Relaxed point defects in TlSrO2 (Cmmm)

Each is one defect in a periodic cell, named by the atoms that it adds and removes. Nearby atoms may have rearranged, and its site needn't be the most stable one. Unless it was free, the lattice is the bulk crystal's, which may come from another functional.

Tl in place of one O atom (O23Sr12Tl13, charge +1), relaxed in r2SCAN:
48
Lattice="-3.6842 5.0842 7.1574 -3.6842 -5.0842 7.1574 7.3684 0 7.1574" pbc="T T T"
Tl -0.021 0.003 3.794
Sr -1.827 -2.518 5.408
O 1.613 -0.009 5.399
Sr -1.801 2.545 5.399
O -1.501 0.016 5.561
Tl 6.154 -0.009 7.011
O -3.615 -2.781 7.214
O 0.043 -2.355 7.207
Tl -3.666 0.027 7.176
Tl 0.022 0.006 7.227
Tl 3.311 -0.014 7.212
O 0.087 2.378 7.204
O -3.579 2.629 7.213
Sr 1.886 -2.576 8.99
Sr -1.805 -2.303 9.04
O -1.383 0.023 9.001
O 1.611 0.005 8.954
Sr -1.79 2.354 9.033
Sr 1.919 2.563 8.988
O 5.723 0.007 9.488
O 3.736 -2.74 10.749
O -3.574 -2.798 10.789
O 0.045 -2.311 10.76
Tl -3.786 0.038 10.8
Tl 0.092 0.007 10.793
Tl 3.733 -0.01 10.825
O 0.057 2.331 10.767
O -3.594 2.785 10.781
O 3.742 2.765 10.753
O -5.751 0.01 12.35
Sr 1.865 -2.486 12.476
Sr 1.87 2.493 12.48
Sr -1.755 -2.555 12.552
O -1.455 -0.01 12.557
O 1.524 0.007 12.631
Sr -1.772 2.534 12.557
Tl -3.159 -0.033 14.199
O 0.083 -2.402 14.343
O 0.07 2.401 14.344
Tl 0.141 0 14.356
Tl -5.95 0.032 14.723
O -1.493 -0.004 15.908
Sr 1.892 -2.528 16.173
O 1.561 0.014 16.181
Sr 1.889 2.546 16.161
Tl -3.809 -0.026 17.695
Tl 0.011 0.008 17.859
O -1.944 0.006 18.949

Tl in place of one O atom (O23Sr12Tl13, charge +3), loosely relaxed in r2SCAN:
48
Lattice="-3.6842 5.0842 7.1574 -3.6842 -5.0842 7.1574 7.3684 0 7.1574" pbc="T T T"
Tl -0.097 0.012 3.743
Sr -1.835 -2.608 5.403
Sr -1.962 2.43 5.381
O -1.574 -0.056 5.489
O 1.503 0.144 5.475
Tl 6.874 0.08 6.937
O 0.117 -2.397 7.153
Tl -0.028 -0.011 7.202
Tl 3.522 0.115 7.212
O -3.638 2.895 7.23
O -0.299 2.469 7.307
O 1.572 0.071 8.898
Sr 1.729 2.64 8.939
Sr -1.842 -2.542 8.982
Sr 1.923 -2.456 8.975
O -1.385 -0.251 8.986
O 5.965 0.05 8.989
Sr -1.991 1.962 9.215
Tl 0.03 -4.966 10.68
Tl 3.71 0.003 10.71
O 0.005 2.283 10.734
O 3.619 2.798 10.71
O -3.684 -2.789 10.761
O 3.711 -2.762 10.765
O 0.014 -2.385 10.763
Tl 0.136 -0.031 10.753
O -3.67 2.87 10.808
Tl -3.952 -0.163 10.907
Sr -1.847 -2.455 12.55
Sr 1.812 -2.496 12.494
O 1.718 -0.006 12.538
O -1.31 0.084 12.508
Sr 1.82 2.515 12.49
Sr -1.706 2.768 12.497
O -5.993 -0.058 12.569
Tl -2.96 0.363 14.071
O 3.63 -2.763 14.313
O -0.017 -2.265 14.321
Tl 3.654 -0.098 14.304
Tl 0.183 0.045 14.333
O 0.069 2.342 14.333
Tl -5.343 -0.59 15.02
O -1.563 0.089 16.034
Sr 1.775 -2.545 16.123
Sr 1.864 2.603 16.125
O 1.615 0.016 16.178
Tl -0.03 0.016 17.834
O -1.775 0.014 19.441

Tl in place of one O atom (O23Sr12Tl13, charge +5), loosely relaxed in r2SCAN:
48
Lattice="-3.6842 5.0842 7.1574 -3.6842 -5.0842 7.1574 7.3684 0 7.1574" pbc="T T T"
Tl -0.007 -0.013 3.854
O 5.164 -0.002 5.351
Sr -1.848 2.551 5.443
Sr -1.873 -2.531 5.492
O -1.469 0.02 5.543
O 1.858 -0.01 5.543
O -0.047 -2.302 7.244
Tl 0.099 0.023 7.21
Tl 3.548 -0.029 7.164
O 0.05 2.442 7.172
O -3.486 -3.094 7.343
O 5.372 -0.021 8.519
O 1.872 0.01 8.759
Sr 1.824 -2.546 8.948
O -1.239 0.134 9.048
Sr -1.827 2.335 9.023
Sr 1.861 2.51 8.961
Sr -1.838 -2.054 9.089
O -3.633 -2.973 10.739
Tl 3.707 0.009 10.691
O 3.666 2.838 10.734
O -3.67 2.944 10.744
O 3.644 -2.902 10.755
O 0.043 -2.175 10.781
O 0.01 2.288 10.79
Tl -0.037 5.053 10.752
Tl 0.092 0.046 10.859
Tl -3.97 0.059 10.882
O -6.053 -0.023 12.449
Sr 1.821 -2.541 12.487
Sr 1.77 2.497 12.497
Sr -1.774 -2.593 12.559
Sr -1.829 2.547 12.611
O -1.471 -0.021 12.72
O 1.603 -0.008 12.668
Tl 3.15 4.96 13.904
Tl -3.228 -0.083 14.185
O 0.043 -2.656 14.315
Tl 0.116 -0.125 14.344
Tl 3.642 0.113 14.297
O -0.013 2.727 14.317
O 3.66 2.757 14.342
Tl -5.711 0.198 15.463
O -1.503 -0.03 15.881
O 1.634 -0.026 16.031
Sr 1.871 -2.648 16.09
Sr 1.771 2.598 16.114
Tl 0.006 -0.027 17.73

Tl in place of one O atom (O23Sr12Tl13, charge -1), loosely relaxed in r2SCAN:
48
Lattice="-3.6842 5.0842 7.1574 -3.6842 -5.0842 7.1574 7.3684 0 7.1574" pbc="T T T"
Tl 0.137 0.005 3.535
Sr -1.791 -2.482 5.391
Sr -1.797 2.528 5.402
O -1.47 0.022 5.527
O 1.714 -0.004 5.707
Tl 6.238 -0.068 7.082
O -3.615 -2.791 7.243
O 0.009 -2.396 7.232
Tl -3.639 -0.001 7.168
Tl 0.034 0.017 7.185
O 0.054 2.444 7.213
O -3.639 2.515 7.239
Tl 3.425 0.015 7.295
Sr 1.866 -2.546 8.978
O -1.3 0.048 8.965
O 1.643 0.013 8.986
Sr 1.877 2.561 8.984
Sr -1.854 -2.248 9.071
Sr -1.844 2.352 9.058
O 5.451 0.007 9.401
O 3.686 -2.74 10.772
O -3.645 -2.543 10.809
O 0.047 -2.343 10.767
Tl -3.83 0.01 10.766
Tl 0.133 0.014 10.797
O 0.048 2.363 10.774
O -3.657 2.528 10.815
O 3.698 2.751 10.766
Tl 3.742 0.001 10.914
O -5.763 0.021 12.333
Sr -1.797 -2.598 12.536
Sr 1.847 -2.51 12.514
O -1.398 -0.002 12.472
Sr 1.846 2.477 12.51
Sr -1.807 2.593 12.537
O 1.524 -0.012 12.691
Tl -3.127 -0.019 14.107
O 0.024 2.374 14.346
O 0.03 -2.387 14.353
Tl 0.099 -0.002 14.367
Tl -5.875 0.094 14.712
O -1.552 0.005 15.962
Sr 1.864 -2.547 16.209
O 1.482 -0.001 16.184
Sr 1.842 2.531 16.207
Tl -3.74 0.016 17.634
Tl -0.017 0.003 17.889
O -1.938 -0.012 19.03

Tl in place of one O atom (O23Sr12Tl13, charge +2, atomic moments summing to 0.8 μB), loosely relaxed in r2SCAN:
48
Lattice="-3.6842 5.0842 7.1574 -3.6842 -5.0842 7.1574 7.3684 0 7.1574" pbc="T T T"
Tl 0.017 -0.016 3.659
Sr -1.83 -2.586 5.402
Sr -1.913 2.435 5.375
O -1.533 -0.056 5.489
O 1.604 0.124 5.631
Tl 6.812 0.096 6.908
O 0.095 -2.433 7.173
Tl -0.015 -0.012 7.201
Tl 3.529 0.108 7.241
O -3.617 2.881 7.239
O -0.244 2.465 7.297
O 5.822 0.042 8.859
O 1.591 0.059 8.95
Sr 1.747 2.632 8.946
Sr -1.865 -2.519 9.014
Sr 1.914 -2.467 8.963
O -1.355 -0.238 8.987
Sr -1.964 1.976 9.192
Tl -0.001 -4.983 10.668
Tl 3.753 0 10.724
O 0.009 2.306 10.744
O 3.628 2.794 10.714
O 3.689 -2.746 10.761
O -3.705 -2.618 10.775
O 0.019 -2.393 10.766
Tl 0.151 -0.028 10.76
O -3.692 2.631 10.821
Tl -3.953 -0.084 10.93
Sr -1.864 -2.475 12.541
Sr 1.801 -2.485 12.502
O 1.74 0 12.545
O -1.285 0.074 12.501
Sr 1.828 2.515 12.483
Sr -1.735 2.744 12.504
O -6.079 -0.035 12.597
Tl -2.979 0.315 14.062
O 3.628 -2.734 14.319
O -0.019 -2.255 14.321
Tl 3.67 -0.087 14.304
Tl 0.182 0.043 14.329
O 0.066 2.337 14.32
Tl -5.413 -0.55 15.008
O -1.571 0.082 16.02
Sr 1.795 -2.529 16.132
Sr 1.872 2.593 16.137
O 1.581 0.023 16.163
Tl -0.037 0.021 17.822
O -1.805 0.016 19.388

Tl in place of one O atom (O23Sr12Tl13, charge +4, atomic moments summing to 0.8 μB), loosely relaxed in r2SCAN:
48
Lattice="-3.6842 5.0842 7.1574 -3.6842 -5.0842 7.1574 7.3684 0 7.1574" pbc="T T T"
Tl -0.012 -0.006 3.741
O 5.205 -0.012 5.293
Sr -1.823 2.566 5.436
Sr -1.857 -2.538 5.463
O -1.431 0.026 5.534
O 1.927 -0.015 5.644
Tl 3.54 -0.057 7.17
Tl 0.099 0.02 7.205
O 0.064 2.463 7.177
O -0.063 -2.321 7.25
O -3.503 -3.078 7.355
O 5.324 -0.023 8.463
O 1.85 -0.002 8.81
Sr 1.802 -2.564 8.944
O -1.218 0.155 9.046
Sr -1.866 2.351 9.048
Sr 1.863 2.507 8.957
Sr -1.874 -2.027 9.118
Tl 3.72 0.013 10.717
O 3.657 2.815 10.738
Tl -0.035 5.039 10.722
O 3.619 -2.886 10.754
O -3.682 -2.648 10.783
O 0.042 -2.195 10.779
Tl 0.129 0.047 10.839
O 0.007 2.323 10.788
O -3.711 2.629 10.791
Tl -3.953 0.042 10.911
Sr -1.778 -2.605 12.533
Sr 1.812 -2.547 12.502
O -6.121 -0.023 12.473
Sr 1.766 2.5 12.5
O 1.674 -0.007 12.614
Sr -1.85 2.54 12.6
O -1.374 -0.016 12.7
Tl 3.141 4.962 13.914
Tl -3.188 -0.116 14.142
O 0.042 -2.595 14.32
Tl 0.13 -0.105 14.338
Tl 3.655 0.114 14.288
O -0.011 2.648 14.327
O 3.649 2.754 14.361
Tl -5.668 0.232 15.416
O -1.538 -0.037 15.915
O 1.59 -0.021 16.013
Sr 1.869 -2.623 16.107
Sr 1.775 2.572 16.149
Tl -0.021 -0.029 17.742

O in place of one Sr atom (O25Sr11Tl12, charge +2), loosely relaxed in r2SCAN:
48
Lattice="-3.6842 5.0842 7.1574 -3.6842 -5.0842 7.1574 7.3684 0 7.1574" pbc="T T T"
O 1.731 -0.092 2.044
Tl 0.187 0.293 3.626
O 1.914 0.043 5.104
O -1.311 -0.012 5.238
Sr -1.858 2.539 5.428
Sr -1.771 -2.556 5.484
O 0.26 -2.202 6.989
Tl 3.768 0.025 7.057
O 0.009 2.127 7.205
O -3.669 2.783 7.218
Tl -0.084 -0.075 7.25
Tl -3.625 0.136 7.313
Tl -3.533 4.902 7.435
O -3.19 -2.189 7.647
Sr 1.847 -2.534 8.926
Sr -1.754 2.501 9.022
Sr 1.89 2.54 8.961
O 1.341 -0.028 9.114
O -1.816 0.055 9.08
O 5.997 0.007 9.196
Tl -0.225 -0.324 10.639
Tl -0.013 -4.984 10.725
O -3.661 2.11 10.744
O 0.063 2.983 10.67
O 0.085 -2.756 10.785
O 3.722 -2.773 10.772
Tl -3.697 -0.093 10.757
Tl 3.786 0.013 10.771
O 3.714 2.792 10.755
O -3.801 -2.341 10.924
O -1.827 -0.054 12.192
O -5.598 -0.021 12.336
Sr 1.818 -2.465 12.438
O 1.221 0.02 12.362
Sr -1.764 2.512 12.427
Sr -1.866 -2.528 12.522
Sr 1.83 2.529 12.462
O 3.476 -3.204 14.046
O 0.032 -2.215 14.325
O 0.051 2.216 14.315
Tl 0.066 -0.002 14.363
Tl -3.729 0.222 14.441
Sr 1.971 -2.501 16.133
O -1.519 0.016 16.131
O 1.844 -0.007 16.202
Sr 1.85 2.514 16.227
Tl 0.007 0.007 17.951
O -1.951 0.027 19.433

O in place of one Sr atom (O25Sr11Tl12, charge +4), loosely relaxed in r2SCAN:
48
Lattice="-3.6842 5.0842 7.1574 -3.6842 -5.0842 7.1574 7.3684 0 7.1574" pbc="T T T"
O 1.391 -0.172 1.946
Tl -0.035 0.116 3.526
O -1.585 0.031 5.041
O 1.684 -0.011 5.044
Sr -1.844 -2.554 5.334
Sr -1.932 2.589 5.401
O 0.119 -2.057 6.968
Tl 0.036 -0.001 7.131
O -0.03 2.083 7.099
Tl 7.286 0.022 7.231
Tl 3.71 0.062 7.178
Tl -3.406 -0.385 7.43
Sr 1.822 2.571 8.832
Sr 1.823 -2.487 8.902
Sr -1.883 2.493 8.899
O 5.647 0.023 9.086
O -1.682 0.057 9.14
O 1.679 0.052 9.071
O -0.541 -3.281 10.048
Tl -0.003 0.023 10.63
O -0.018 2.747 10.638
O 3.7 -2.106 10.703
Tl -3.531 -0.064 10.728
Tl 3.647 0.032 10.722
O -3.71 2.031 10.722
O 3.653 2.18 10.699
O 0.243 -2.339 10.826
O -3.884 -2.106 10.885
Tl -0.098 4.904 10.89
O -1.588 -0.011 12.247
O 1.61 0.035 12.197
Sr -1.85 -2.514 12.306
O -6.112 0.032 12.29
Sr 1.906 -2.466 12.545
Sr -1.837 2.45 12.468
Sr 1.838 2.503 12.502
O 3.598 -2.951 14.242
O -0.008 -2.166 14.251
Tl 0.027 -0.009 14.273
O 0 2.145 14.264
O 3.586 2.979 14.299
Tl -4.145 0.598 14.871
Sr 1.871 -2.518 16.133
Sr 1.829 2.496 16.087
O 1.648 -0.015 16.156
O -1.501 0.023 16.251
Tl -0.053 0.001 17.809
O -1.963 0.049 19.322

O in place of one Sr atom (O25Sr11Tl12, charge -2), loosely relaxed in r2SCAN:
48
Lattice="-3.6842 5.0842 7.1574 -3.6842 -5.0842 7.1574 7.3684 0 7.1574" pbc="T T T"
O 1.476 -0.131 1.827
Tl 0.005 0.004 3.596
O 1.582 0.04 5.339
O -1.511 -0.054 5.429
Sr -1.854 2.518 5.43
Sr -1.782 -2.559 5.601
O 0.256 -2.307 7.011
Tl 3.731 0.038 7.126
Tl 0.049 -0.021 7.172
Tl -3.546 0.063 7.208
O 0.036 2.374 7.162
Tl -3.672 4.925 7.221
O -3.031 -2.222 7.87
Sr 1.781 -2.531 8.911
O 1.615 0.008 8.938
O -1.447 0.119 8.913
Sr 1.891 2.56 8.912
O 5.779 -0.024 9.007
Sr -1.775 2.54 8.99
Tl -0.113 -4.908 10.604
Tl -3.552 -0.11 10.638
Tl -0.002 -0.031 10.682
O 0.077 2.347 10.707
O 3.714 2.735 10.737
O 3.708 -2.742 10.768
O 0.097 -2.325 10.778
Tl 3.72 -0.014 10.768
O -3.677 2.706 10.775
O -3.861 -2.807 10.933
Sr -1.873 -2.517 12.376
Sr 1.78 -2.516 12.455
O -1.543 0.012 12.495
O 1.481 0.005 12.501
Sr 1.848 2.514 12.503
Sr -1.755 2.562 12.469
O -5.804 -0.029 12.56
O 3.453 -2.993 14.114
O 0.004 -2.346 14.292
Tl 0.01 -0.008 14.308
O 0.051 2.341 14.321
Tl -3.77 0.109 14.385
O 3.653 2.693 14.368
Sr 2.015 -2.526 16.147
O -1.505 0.011 16.091
O 1.526 -0.02 16.124
Sr 1.83 2.497 16.191
Tl 0.019 0.003 17.921
O -1.527 -0.032 19.663

O in place of one Sr atom (O25Sr11Tl12, charge -4), loosely relaxed in r2SCAN:
48
Lattice="-3.6842 5.0842 7.1574 -3.6842 -5.0842 7.1574 7.3684 0 7.1574" pbc="T T T"
O 1.568 -0.3 2.331
Tl -0.055 -0.009 3.711
O -1.442 -0.047 5.485
O 1.651 0.07 5.485
Sr -1.873 2.582 5.45
Sr -1.809 -2.591 5.577
O 0.284 -2.35 6.991
Tl 0.157 -0.026 7.168
Tl 3.783 0.033 7.158
O -3.704 2.512 7.215
O 0.044 2.474 7.163
Tl -3.554 -0.025 7.278
Tl -3.582 5.042 7.335
O -2.975 -2.495 7.877
Sr 1.799 -2.523 8.892
O 1.82 0.013 8.887
O -1.192 0.127 8.865
Sr 1.891 2.553 8.911
Sr -1.832 2.479 8.957
O 5.582 -0.023 9.299
Tl -0.098 -4.898 10.649
O 3.677 -2.712 10.681
Tl -3.646 -0.046 10.652
Tl 0.025 -0.01 10.698
O 0.088 2.336 10.702
O 3.731 2.681 10.695
O 0.078 -2.238 10.753
O -3.742 2.62 10.833
Tl 3.717 -0.018 10.854
O -3.889 -2.804 10.966
O -5.525 -0.011 12.159
Sr 1.752 -2.6 12.408
Sr -1.905 -2.477 12.37
Sr -1.752 2.582 12.434
O -1.705 0.042 12.519
Sr 1.873 2.553 12.516
O 1.322 0.022 12.563
O 3.341 -2.568 13.996
O -0.057 -2.392 14.249
Tl -0.087 -0.008 14.274
O 0.033 2.403 14.308
Tl -3.773 0.126 14.385
O -1.602 0.008 15.932
Sr 2.015 -2.556 16.139
O 1.416 -0.024 16.07
Sr 1.848 2.526 16.174
Tl 0.04 -0.009 17.838
O -1.519 -0.07 19.33

O in place of one Sr atom (O25Sr11Tl12, charge -1, atomic moments summing to 0.9 μB), relaxed in r2SCAN:
48
Lattice="-3.6842 5.0842 7.1574 -3.6842 -5.0842 7.1574 7.3684 0 7.1574" pbc="T T T"
O 1.486 -0.112 1.708
Tl -0.001 0.002 3.558
O 1.544 0.036 5.284
Sr -1.845 2.531 5.424
O -1.668 -0.023 5.53
Sr -1.781 -2.548 5.574
O 0.24 -2.29 7.012
Tl 3.725 0.021 7.116
Tl 0.003 -0.039 7.179
Tl -3.532 0.141 7.218
O 0.037 2.358 7.163
O -3.682 2.547 7.22
Tl -3.677 4.914 7.202
O -3.102 -2.065 7.813
Sr 1.791 -2.536 8.905
O 5.808 -0.054 8.931
O -1.564 0.139 8.888
Sr 1.883 2.572 8.916
O 1.538 0.007 8.967
Sr -1.749 2.558 9
Tl -0.203 -4.84 10.536
Tl -3.523 -0.168 10.604
Tl -0.004 -0.042 10.679
O 0.086 2.305 10.718
O 3.714 -2.773 10.789
O 0.091 -2.323 10.795
Tl 3.703 -0.026 10.76
O -3.688 2.776 10.765
O 3.707 2.764 10.753
O -3.859 -2.874 10.902
Sr -1.88 -2.52 12.429
Sr 1.781 -2.545 12.467
O -1.445 0.007 12.473
Sr 1.836 2.509 12.518
Sr -1.752 2.566 12.465
O -5.819 -0.027 12.618
O 1.654 -0.023 12.613
O 3.467 -2.938 14.134
O 0.016 -2.352 14.306
Tl 0.061 -0.011 14.323
Tl -3.74 0.101 14.324
O 0.051 2.335 14.33
Sr 1.96 -2.544 16.139
O -1.446 0.015 16.12
O 1.624 -0.02 16.109
Sr 1.83 2.488 16.187
Tl 0.029 -0.002 17.94
O -1.489 -0.048 19.78

O in place of one Tl atom (O25Sr12Tl11, charge +1), relaxed in r2SCAN:
48
Lattice="-3.6842 5.0842 7.1574 -3.6842 -5.0842 7.1574 7.3684 0 7.1574" pbc="T T T"
Tl 0.02 -0.011 0.291
O 1.66 -0.012 2.038
Tl 0.05 -0.011 3.688
O 2.016 -0.006 5.092
Sr -1.752 -2.656 5.424
O -1.476 -0.01 5.384
Sr -1.751 2.634 5.421
Tl -3.607 -0.013 7.125
Tl 3.65 -0.033 7.107
O -3.668 -2.81 7.212
O 0.076 -2.141 7.172
O 0.071 2.116 7.175
O -3.664 2.789 7.211
Tl -0.036 -0.012 7.276
Sr 1.832 -2.61 8.935
Sr 1.831 2.582 8.936
Sr -1.795 -2.604 8.968
O 5.862 -0.008 9.028
Sr -1.793 2.58 8.969
O -1.512 -0.015 9.078
O 1.576 -0.009 9.166
Tl -3.639 -0.006 10.632
O 0.014 -2.681 10.745
Tl 0.07 -0.025 10.737
O 0.012 2.671 10.747
Tl -0.018 5.071 10.714
O -3.662 -2.762 10.758
O 3.697 -2.823 10.759
Tl 3.733 -0.036 10.758
O -3.669 2.74 10.757
O 3.692 2.804 10.76
O -1.404 -0.015 12.356
Sr 1.872 -2.602 12.533
Sr -1.854 -2.512 12.529
O 1.636 -0.013 12.464
Sr -1.852 2.485 12.521
Sr 1.875 2.574 12.529
O -6.174 -0.011 12.671
O -4.719 -0.014 12.957
Tl 0.075 -0.014 14.174
O -0.016 -2.284 14.305
O -0.012 2.258 14.305
O 1.314 -0.01 16.048
Sr 1.84 2.503 16.145
Sr 1.834 -2.527 16.151
O -2.008 -0.01 16.41
Tl -0.193 -0.012 17.806
O -1.907 -0.011 19.497

O in place of one Tl atom (O25Sr12Tl11, charge +3), loosely relaxed in r2SCAN:
48
Lattice="-3.6842 5.0842 7.1574 -3.6842 -5.0842 7.1574 7.3684 0 7.1574" pbc="T T T"
Tl 0.019 -0.018 0.328
O 1.659 -0.008 2.037
Tl 0.011 -0.009 3.699
O -1.916 -0.007 5.229
O 1.875 -0.002 5.187
Sr -1.801 -2.653 5.399
Sr -1.781 2.631 5.408
O 0.048 -2.082 7.133
Tl 3.67 -0.037 7.103
O 0.045 2.054 7.149
O -3.703 -2.936 7.247
Tl 0.004 -0.015 7.202
O -3.712 2.899 7.236
Sr 1.834 -2.582 8.927
Sr 1.832 2.555 8.941
Sr -1.805 -2.591 8.974
Sr -1.81 2.568 8.976
O -1.269 -0.014 9.144
O 5.664 -0.01 9.172
O 1.913 -0.01 9.273
Tl -3.59 -0.008 10.591
O 0.025 -2.805 10.741
O 0.013 2.82 10.729
Tl -0.056 5.074 10.676
O -3.681 -2.804 10.776
O 3.679 -2.342 10.757
Tl 0.206 -0.062 10.773
Tl 3.74 -0.015 10.765
O 3.684 2.332 10.766
O -3.682 2.787 10.786
O -1.284 -0.012 12.369
O 1.907 -0.014 12.354
Sr -1.867 -2.496 12.52
Sr -1.848 2.477 12.513
Sr 1.848 2.562 12.534
Sr 1.879 -2.589 12.558
O -6.24 -0.018 12.572
O -4.77 -0.008 12.783
Tl 3.701 0.003 14.233
O -0.001 -2.217 14.329
O 0.013 2.189 14.338
Tl -0.089 -0.017 14.351
Sr 1.83 -2.546 16.173
O -1.831 -0.01 16.248
Sr 1.843 2.521 16.188
O 1.308 -0.01 16.282
Tl -0.216 -0.034 17.814
O -1.805 -0.008 19.337

O in place of one Tl atom (O25Sr12Tl11, charge -1), loosely relaxed in r2SCAN:
48
Lattice="-3.6842 5.0842 7.1574 -3.6842 -5.0842 7.1574 7.3684 0 7.1574" pbc="T T T"
O 1.445 -0.009 1.898
Tl -0.005 -0.013 3.66
Sr -1.748 -2.663 5.44
O -1.517 -0.017 5.365
O 1.621 -0.004 5.351
Sr -1.746 2.636 5.438
Tl 3.612 -0.018 7.133
O -3.679 -2.764 7.205
O 0.034 -2.231 7.197
Tl -3.614 -0.014 7.152
Tl 0.039 -0.014 7.19
O 0.03 2.205 7.202
O -3.683 2.744 7.204
Tl 7.262 -0.012 7.326
Sr 1.817 -2.587 8.948
Sr 1.82 2.561 8.947
Sr -1.803 -2.597 8.958
O -1.459 -0.02 8.979
O 1.638 -0.009 9.047
O 5.76 -0.012 9.028
Sr -1.805 2.577 8.958
Tl -3.589 -0.006 10.623
Tl 0.06 -0.015 10.739
Tl -0.068 5.068 10.669
O 3.697 -2.79 10.76
O -3.682 -2.739 10.76
O 0.012 -2.4 10.763
Tl 3.735 -0.015 10.79
O 0.013 2.37 10.763
O -3.683 2.718 10.759
O 3.691 2.765 10.761
O -1.459 -0.014 12.426
Sr 1.849 -2.565 12.544
Sr 1.847 2.544 12.549
Sr -1.88 -2.477 12.557
O -6.063 -0.015 12.634
O 1.555 -0.01 12.576
Sr -1.877 2.455 12.556
O -4.591 -0.017 12.913
O -0.01 -2.377 14.325
Tl -0.037 -0.015 14.29
O -0.01 2.344 14.329
O -1.561 -0.014 16.046
Sr 1.832 -2.524 16.142
O 1.458 -0.012 16.091
Sr 1.836 2.501 16.139
Tl -0.115 -0.013 17.794
O -1.486 -0.011 19.699

O in place of one Tl atom (O25Sr12Tl11, charge -3), loosely relaxed in r2SCAN:
48
Lattice="-3.6842 5.0842 7.1574 -3.6842 -5.0842 7.1574 7.3684 0 7.1574" pbc="T T T"
O 1.658 0.069 2.628
Tl -0.094 -0.001 3.77
Tl 3.67 0.002 3.782
Sr -1.797 -2.829 5.443
O -1.457 -0.037 5.386
Sr -1.796 2.91 5.453
O 1.745 -0.022 5.612
O 0.029 -2.323 7.142
Tl -3.613 0.045 7.1
O 0.052 2.241 7.141
Tl 0.034 -0.022 7.183
Tl 7.321 -0.013 7.226
Tl 3.654 -0.017 7.26
Sr -1.78 2.869 8.839
Sr -1.796 -2.751 8.897
Sr 1.794 -2.589 8.901
O -1.418 -0.054 8.898
Sr 1.798 2.569 8.896
O 1.638 -0.011 9.026
O 5.985 -0.034 9
Tl -3.517 0.018 10.563
O 3.594 -2.671 10.7
O -0.017 -2.383 10.718
Tl 0.006 -0.006 10.666
O -0.024 2.356 10.696
O 3.604 2.715 10.689
O -3.723 -2.622 10.776
Tl 3.671 -0.02 10.796
O -3.72 2.689 10.781
O -5.681 0.066 11.563
O 1.559 -0.008 12.379
Sr 1.856 -2.569 12.533
Sr -1.877 -2.526 12.512
O -1.469 -0.017 12.499
Sr -1.873 2.495 12.496
Sr 1.845 2.553 12.521
Tl -0.015 -0.012 14.199
O 3.664 -2.77 14.348
O -0.02 -2.381 14.274
O -5.362 -0.303 14.276
O -0.028 2.356 14.277
O 3.598 2.54 14.339
O 1.563 -0.025 15.747
O -1.538 -0.005 16.063
Sr 1.845 2.497 16.149
Sr 1.843 -2.541 16.153
Tl -0.116 -0.007 17.698
O -1.384 -0.028 19.786

O in place of one Tl atom (O25Sr12Tl11, charge -5), loosely relaxed in r2SCAN:
48
Lattice="-3.6842 5.0842 7.1574 -3.6842 -5.0842 7.1574 7.3684 0 7.1574" pbc="T T T"
Tl 0.023 0.005 0.079
O 1.768 -0.065 2.698
Tl -0.043 -0.03 3.783
Tl 3.746 -0.011 3.97
O -1.487 -0.007 5.374
Sr -1.738 2.75 5.426
Sr -1.708 -2.911 5.483
O 1.591 0.024 5.666
O 0.147 -2.35 7.154
Tl 0.069 -0.007 7.181
O 0.076 2.426 7.152
O -3.626 2.747 7.204
Tl 3.742 0 7.302
O -1.391 0.023 8.75
Sr -1.73 -2.875 8.857
Sr 1.848 -2.6 8.924
Sr 1.835 2.584 8.913
Sr -1.709 2.791 8.891
O 6.055 0.006 8.994
O 1.617 -0.002 9.073
Tl -3.549 -0.03 10.275
Tl 0.015 -0.017 10.638
O 3.693 -2.719 10.737
O 0.028 -2.416 10.685
O 0.054 2.388 10.714
O 3.656 2.628 10.729
O -3.676 -2.714 10.785
Tl 3.704 -0.024 10.752
O -3.688 2.637 10.78
O -5.579 -0.089 11.688
O -1.838 -0.001 11.836
O 1.647 -0.018 12.248
Sr -1.85 -2.464 12.499
Sr 1.863 -2.531 12.523
Sr -1.841 2.468 12.492
Sr 1.882 2.503 12.545
Tl -0.259 -0.001 14.237
Tl 3.687 -0.033 14.234
O 0.016 -2.542 14.281
O 3.627 -2.538 14.337
O 0.041 2.558 14.288
O -5.287 0.369 14.372
O 1.387 -0.004 15.851
Sr 1.853 -2.487 16.133
Sr 1.864 2.477 16.136
O -1.8 -0.015 16.567
Tl -0.014 -0.02 17.771
O -1.299 -0.002 19.832

O in place of one Tl atom (O25Sr12Tl11, charge +2, atomic moments summing to 0.9 μB), relaxed in r2SCAN:
48
Lattice="-3.6842 5.0842 7.1574 -3.6842 -5.0842 7.1574 7.3684 0 7.1574" pbc="T T T"
Tl -0.007 -0.011 0.269
O 1.623 -0.011 2.082
Tl 0.081 -0.011 3.672
O 1.964 -0.01 5.137
O -1.409 -0.009 5.258
Sr -1.762 -2.653 5.405
Sr -1.761 2.631 5.404
Tl 3.651 -0.032 7.086
O -3.677 -2.863 7.206
O 0.044 -2.117 7.174
O 0.041 2.095 7.18
O -3.676 2.841 7.203
Tl -0.039 -0.011 7.25
Sr 1.818 -2.609 8.946
Sr 1.821 2.582 8.948
Sr -1.797 -2.6 8.956
Sr -1.799 2.579 8.959
O -1.622 -0.013 9.105
O 5.883 -0.009 9.09
O 1.503 -0.012 9.19
O -3.647 -2.539 10.732
Tl -3.501 -0.01 10.666
O -3.649 2.512 10.736
O 0 2.736 10.75
Tl 0.007 5.073 10.74
O 3.689 -2.84 10.757
O 0.001 -2.749 10.752
Tl 0.059 -0.023 10.759
Tl 3.74 -0.026 10.762
O 3.687 2.819 10.761
O -1.472 -0.015 12.266
Sr 1.87 -2.6 12.532
Sr -1.859 -2.511 12.541
O 1.606 -0.013 12.507
Sr -1.855 2.482 12.535
Sr 1.87 2.57 12.528
O -6.128 -0.01 12.627
O -4.667 -0.012 12.812
Tl 0.07 -0.014 14.236
O -0.032 -2.22 14.323
Tl 3.677 -0.012 14.316
O -0.028 2.196 14.325
O 1.506 -0.012 16.087
Sr 1.836 -2.53 16.162
Sr 1.845 2.505 16.159
O -1.933 -0.011 16.392
Tl -0.148 -0.012 17.796
O -1.932 -0.013 19.546
